Relaxed crystal structures

Hf5Zr2N2 (C2/m), relaxed in PBEsol:
{"group": "C2/m", "cell": {"a": 10.166, "b": 4.406, "c": 7.168, "beta": 98.1}, "sites": [["Hf", "2a", 0, 0, 0], ["Hf", "4i", 0.1417, 0, 0.4188], ["Hf", "4i", 0.2833, 0, 0.8656], ["Zr", "4i", 0.4231, 0, 0.2938], ["N", "4i", 0.2107, 0, 0.1409]]}

Hf8F (P-3m1), no spin, relaxed in r2SCAN:
{"group": "P-3m1", "cell": {"a": 6.442, "c": 5.124}, "sites": [["Hf", "6i", 0.1729, 0.8271, 0.2693], ["Hf", "2d", "1/3", "2/3", 0.7619], ["F", "1a", 0, 0, 0]]}

Zr8F (P-3m1), no spin, relaxed in r2SCAN:
{"group": "P-3m1", "cell": {"a": 6.536, "c": 5.22}, "sites": [["Zr", "6i", 0.1716, 0.8284, 0.267], ["Zr", "2d", "1/3", "2/3", 0.7648], ["F", "1a", 0, 0, 0]]}
